Relaxed surfaces of Al4SiC4 (P63mc)

Miller indices refer to the conventional cell with roughly a = 3.3 Å, c = 21.7 Å. A slab's termination, or an adsorbate's site, needn't be the most stable one. Unless it was free, the lattice is the bulk crystal's, which may come from another functional.

A (0001) slab (8 Al, 8 C and 2 Si atoms), relaxed in r2SCAN with the first 10 atoms held:
18
Lattice="3.2758 0 0 -1.6379 2.837 0 0 0 33.7672" pbc="T T F"
Al 0 1.891 11.701
C 0 0 12.684
Al 1.638 0.946 13.697
C 1.638 0.946 15.606
Al 0 0 15.962
Al 1.638 0.946 17.805
C 0 0 18.132
Si 0 0 19.993
C 1.638 0.946 20.587
Al 1.638 0.946 22.546
Al 0 1.891 7.068
C 0 0 7.277
Si 0 0 9.145
C 0 1.891 9.75
C 0 0 23.538
Al 0 1.891 24.545
C 0 1.891 26.48
Al 0 0 26.725

A (10-10) slab (32 Al, 32 C and 8 Si atoms), relaxed in r2SCAN:
72
Lattice="3.2758 0 0 0 21.6899 0 0 0 24.3222" pbc="T T F"
C 0 10.487 6.929
Al 0 12.48 6.976
Al 0 8.631 7.194
C 0 15.478 7.348
Al 0 17.334 7.279
Al 1.638 0.258 7.747
C 1.638 2.265 7.741
C 1.638 12.964 7.837
Al 1.638 10.752 7.927
Si 1.638 14.869 7.99
C 1.638 18.375 8.007
C 1.638 7.663 8.061
Si 1.638 3.972 8.188
C 0 21.4 8.534
Al 0 1.949 8.739
Al 0 19.406 8.729
C 0 4.667 8.852
Al 0 6.67 8.871
Al 1.638 12.653 9.793
Al 1.638 17.36 9.794
Al 1.638 8.596 9.903
C 1.638 10.5 9.89
C 1.638 15.389 9.973
Al 0 0.005 10.568
C 0 2.17 10.65
C 0 18.427 10.723
Si 0 4.031 10.783
C 0 7.562 10.819
Al 0 10.848 10.844
C 0 12.964 10.793
Si 0 14.832 10.812
C 1.638 21.334 11.515
Al 1.638 1.804 11.629
C 1.638 4.618 11.621
Al 1.638 19.394 11.602
Al 1.638 6.603 11.738
Al 0 17.448 12.584
Al 0 8.549 12.72
Al 0 12.649 12.693
C 0 15.463 12.701
C 0 10.489 12.808
Al 1.638 0.003 13.478
C 1.638 2.119 13.529
Si 1.638 3.987 13.51
Si 1.638 14.876 13.539
C 1.638 18.407 13.504
C 1.638 7.582 13.599
C 1.638 13.015 13.672
Al 1.638 10.85 13.754
C 0 4.544 14.349
Al 0 19.441 14.42
C 0 21.345 14.432
Al 0 1.808 14.529
Al 0 6.515 14.528
C 1.638 15.512 15.47
Al 1.638 17.515 15.451
Al 1.638 8.561 15.593
Al 1.638 12.794 15.584
C 1.638 10.555 15.788
Si 0 14.817 16.134
Si 0 4.024 16.332
C 0 7.53 16.315
C 0 18.508 16.262
Al 0 21.597 16.395
C 0 2.12 16.486
Al 0 11.103 16.575
C 0 13.11 16.581
C 1.638 4.633 16.975
Al 1.638 6.489 17.043
Al 1.638 19.476 17.129
Al 1.638 1.635 17.346
C 1.638 21.332 17.394

A (21-30) slab (80 Al, 80 C and 20 Si atoms), relaxed in r2SCAN:
180
Lattice="8.6671 0 0 0 21.6899 0 0 0 24.2853" pbc="T T F"
C 0.754 10.566 6.794
Al 0.676 12.602 6.865
C 2.481 2.217 7.13
Al 0.82 8.666 7.145
Al 2.459 0.221 7.167
Al 2.547 11.011 7.334
C 2.553 13.012 7.271
C 0.7 15.471 7.258
Al 0.81 17.358 7.299
C 4.304 21.428 7.401
Al 4.367 1.793 7.522
C 2.424 18.437 7.534
Si 2.577 3.921 7.645
C 2.388 7.601 7.559
Si 2.271 14.728 7.686
Al 4.009 19.509 7.672
C 4.18 4.679 7.835
Al 3.971 6.563 7.845
C 6.217 10.537 7.942
Al 6.216 12.541 8.013
Al 6.34 8.674 8.204
Al 7.965 0.213 8.301
C 7.955 2.194 8.268
Al 8.131 10.827 8.301
C 8.067 12.974 8.273
C 6.318 15.472 8.325
Al 6.381 17.334 8.311
C 8.076 7.707 8.508
Si 8.068 14.868 8.456
C 8.105 18.339 8.53
C 1.133 21.407 8.477
Al 1.194 1.902 8.61
Si 8.072 3.901 8.698
Al 1.169 19.44 8.694
C 1.155 4.593 8.775
Al 1.156 6.611 8.752
Al 3.059 8.617 9.123
C 3.154 10.534 9.102
Al 3.166 12.683 9.146
Al 3.111 17.399 9.085
C 3.181 15.413 9.221
C 4.9 2.167 9.337
Al 4.881 21.664 9.3
Si 4.882 4.048 9.432
C 4.973 7.588 9.435
C 4.978 18.458 9.395
Al 5.023 10.813 9.472
C 5.028 12.978 9.453
Si 5.055 14.855 9.514
Al 6.859 19.419 9.741
C 6.76 21.357 9.667
Al 6.72 1.848 9.783
C 6.758 4.631 9.809
Al 6.832 6.616 9.771
Al 0.03 8.607 10.235
C 0.04 10.523 10.18
Al 0.016 12.662 10.154
Al 0.049 17.364 10.226
C 0.065 15.384 10.298
Al 1.791 0.013 10.399
C 1.812 2.149 10.443
Si 1.836 4.016 10.571
C 1.856 7.574 10.607
Al 1.899 10.863 10.577
C 1.894 12.98 10.577
Si 1.892 14.842 10.628
C 1.871 18.405 10.575
Al 3.681 1.802 10.817
Al 3.694 19.391 10.847
C 3.658 21.324 10.772
C 3.683 4.605 10.887
Al 3.683 6.594 10.904
Al 5.602 17.418 11.245
Al 5.587 8.553 11.282
C 5.617 10.472 11.31
Al 5.618 12.643 11.269
C 5.611 15.442 11.327
Al 7.38 21.67 11.529
C 7.381 2.149 11.566
Si 7.383 4.019 11.607
C 7.418 7.562 11.648
C 7.425 18.412 11.62
Al 7.494 10.834 11.666
C 7.474 12.973 11.656
Si 7.478 14.847 11.654
Al 0.584 1.802 11.907
C 0.567 4.609 11.916
Al 0.639 19.394 11.931
C 0.583 21.327 11.873
Al 0.611 6.596 11.974
Al 2.485 17.441 12.311
Al 2.456 8.549 12.354
C 2.513 10.482 12.413
Al 2.511 12.647 12.378
C 2.529 15.454 12.37
C 4.288 2.128 12.629
Si 4.284 4.002 12.631
C 4.345 18.407 12.638
Al 4.269 21.679 12.619
C 4.338 7.567 12.666
C 4.382 12.994 12.72
Si 4.38 14.864 12.678
Al 4.382 10.825 12.756
Al 6.144 1.798 13.016
C 6.152 4.597 12.958
Al 6.161 6.573 13.04
Al 6.175 19.398 13.003
C 6.145 21.317 12.975
Al 8.069 8.546 13.438
C 8.079 15.45 13.398
Al 8.079 17.439 13.381
C 8.104 10.479 13.514
Al 8.081 12.647 13.468
Al 1.196 0.018 13.708
C 1.201 2.135 13.708
Si 1.204 3.998 13.657
C 1.225 7.56 13.711
Si 1.259 14.861 13.715
C 1.24 18.419 13.678
C 1.283 12.994 13.843
Al 1.304 10.858 13.886
C 3.03 4.54 13.987
Al 3.08 1.817 14.131
Al 3.046 6.519 14.059
Al 3.066 19.452 14.051
C 3.055 21.368 14.105
Al 4.903 8.574 14.544
Al 5.043 12.693 14.503
C 5.005 15.476 14.477
Al 4.93 17.461 14.515
C 5.002 10.512 14.619
C 6.734 2.134 14.832
Si 6.708 4.01 14.771
Al 6.739 21.658 14.813
C 6.785 7.613 14.89
C 6.862 13.012 14.949
Si 6.88 14.893 14.853
C 6.789 18.433 14.851
Al 6.881 10.819 14.986
Al 8.596 1.838 15.139
C 8.581 4.568 15.064
Al 8.651 6.554 15.2
Al 0.036 19.462 15.163
C 8.609 21.379 15.183
C 1.941 15.438 15.51
Al 1.939 17.456 15.534
Al 1.926 8.596 15.591
Si 3.691 14.746 15.587
Al 1.901 12.747 15.675
Si 3.694 4.023 15.83
C 3.657 7.494 15.756
C 1.962 10.562 15.809
C 3.686 18.552 15.778
C 3.696 2.129 16.012
C 5.445 4.627 15.961
Al 5.381 6.489 15.974
Al 3.797 11.058 15.985
C 3.808 13.039 16.017
Al 3.632 21.672 15.984
Al 5.422 19.519 16.081
Al 5.547 1.696 16.272
C 5.545 21.382 16.344
C 7.582 15.524 16.45
Al 7.791 17.408 16.44
Si 0.824 3.883 16.599
Al 7.753 8.664 16.613
Si 0.519 14.766 16.64
C 0.707 18.446 16.726
C 0.671 7.592 16.751
Al 7.395 12.638 16.764
C 7.459 10.583 16.884
Al 0.549 0.166 16.951
C 0.542 2.167 17.014
C 2.395 4.626 17.027
Al 2.285 6.514 16.987
Al 0.637 11.066 17.118
Al 2.275 19.51 17.14
C 0.615 13.062 17.155
Al 2.419 1.757 17.42
C 2.342 21.411 17.491

A (20-21) slab (64 Al, 64 C and 16 Si atoms), relaxed in r2SCAN with the first 55 atoms held:
144
Lattice="3.2758 0 0 1.6379 43.4725 0 0 0 25.5852" pbc="T T F"
C 3.276 7.179 10.668
Al 3.276 10.45 10.882
C 3.276 12.615 11.024
Al 3.276 40.779 10.97
Si 3.276 14.472 11.145
C 3.276 42.684 11.095
Al 1.638 1.406 11.239
Al 1.638 29.896 11.206
C 1.638 31.8 11.331
C 1.638 4.182 11.42
C 3.276 18.001 11.376
Al 1.638 6.137 11.548
Al 1.638 33.995 11.474
Al 3.276 21.272 11.59
C 3.276 23.437 11.732
C 1.638 36.771 11.656
Al 1.638 38.725 11.784
Si 3.276 25.294 11.853
C 3.276 28.822 12.084
Al 3.276 32.094 12.298
Al 1.638 18.95 12.386
C 3.276 34.259 12.439
C 1.638 20.855 12.51
Al 3.276 8.067 12.622
Si 3.276 36.116 12.561
C 3.276 9.972 12.746
Al 1.638 23.049 12.654
C 1.638 25.826 12.836
C 3.276 39.644 12.792
Al 3.276 12.166 12.89
Al 1.638 27.78 12.963
Al 3.276 42.916 13.006
C 1.638 1.608 13.147
C 3.276 14.942 13.071
Al 3.276 16.897 13.199
Si 1.638 3.465 13.269
C 1.638 6.994 13.499
Al 1.638 10.265 13.713
Al 1.638 40.594 13.801
C 1.638 12.43 13.855
C 1.638 42.499 13.926
Si 1.638 14.287 13.976
Al 3.276 29.711 14.037
Al 3.276 1.221 14.069
C 1.638 17.816 14.207
C 3.276 31.615 14.162
C 3.276 3.997 14.251
Al 3.276 33.809 14.305
Al 3.276 5.951 14.379
Al 1.638 21.087 14.421
C 3.276 36.586 14.487
C 1.638 23.252 14.563
Al 3.276 38.54 14.615
Si 1.638 25.109 14.684
C 1.638 28.637 14.915
C 3.276 10.357 6.982
Al 3.276 8.48 7.131
Al 3.276 12.335 7.168
Al 1.638 0.056 7.288
C 1.638 2.077 7.384
C 3.276 40.161 7.529
C 3.276 15.363 7.766
Si 1.638 3.735 7.943
C 1.638 7.462 7.929
Al 3.276 17.222 7.863
Al 1.638 40.995 7.92
Al 1.638 10.549 7.991
C 1.638 12.801 8.049
C 1.638 43.016 8.075
Si 1.638 14.692 8.347
Al 3.276 1.655 8.364
C 3.276 31.985 8.404
Al 3.276 30.108 8.536
C 3.276 4.416 8.65
Al 3.276 33.956 8.594
Al 3.276 6.404 8.683
C 1.638 18.191 8.673
Al 1.638 21.655 8.729
C 1.638 23.651 8.819
Al 3.276 38.943 9.017
C 3.276 37.025 9.249
Si 1.638 25.348 9.296
C 1.638 29.082 9.326
Al 1.638 32.188 9.414
Al 3.276 19.134 9.515
C 3.276 21.111 9.526
C 1.638 34.427 9.481
Al 1.638 8.268 9.826
Al 3.276 23.269 9.803
Si 1.638 36.314 9.762
C 1.638 10.181 9.918
Al 1.638 12.353 9.996
C 3.276 26.027 10.001
Al 3.276 28.029 10.09
C 1.638 39.897 10.082
Al 1.638 43.06 10.118
C 3.276 1.814 10.291
C 1.638 15.08 10.349
Al 1.638 17.047 10.387
Si 3.276 3.648 10.521
Al 3.276 18.785 15.185
Al 1.638 31.904 15.175
C 3.276 20.692 15.342
C 1.638 34.073 15.292
Si 1.638 35.935 15.305
Al 1.638 7.885 15.513
Al 3.276 22.861 15.546
C 3.276 25.606 15.554
C 1.638 39.465 15.565
C 1.638 9.846 15.744
Al 1.638 12.019 15.746
Al 3.276 27.565 15.772
C 1.638 14.782 15.907
Al 1.638 42.646 15.873
C 3.276 1.405 16.092
Si 3.276 3.307 16.11
Al 1.638 16.787 16.08
C 3.276 6.844 16.229
Si 3.276 14.017 16.513
Al 3.276 10.281 16.604
Al 3.276 40.444 16.683
C 1.638 3.904 16.791
C 3.276 12.274 16.771
C 3.276 42.325 16.844
Al 1.638 0.827 16.916
Al 1.638 5.768 16.906
Al 1.638 29.521 16.929
C 3.276 17.73 16.96
C 1.638 31.491 17.185
Al 1.638 33.697 17.18
Al 3.276 20.818 17.302
C 1.638 36.427 17.256
Al 1.638 38.445 17.342
C 3.276 23.044 17.533
Si 3.276 24.96 17.49
C 3.276 28.468 17.623
Al 1.638 18.648 17.884
Si 3.276 35.691 17.893
Al 3.276 31.955 18.037
C 1.638 25.541 18.161
C 3.276 33.946 18.194
C 1.638 20.488 18.277
Al 1.638 27.397 18.299
Al 1.638 22.479 18.352
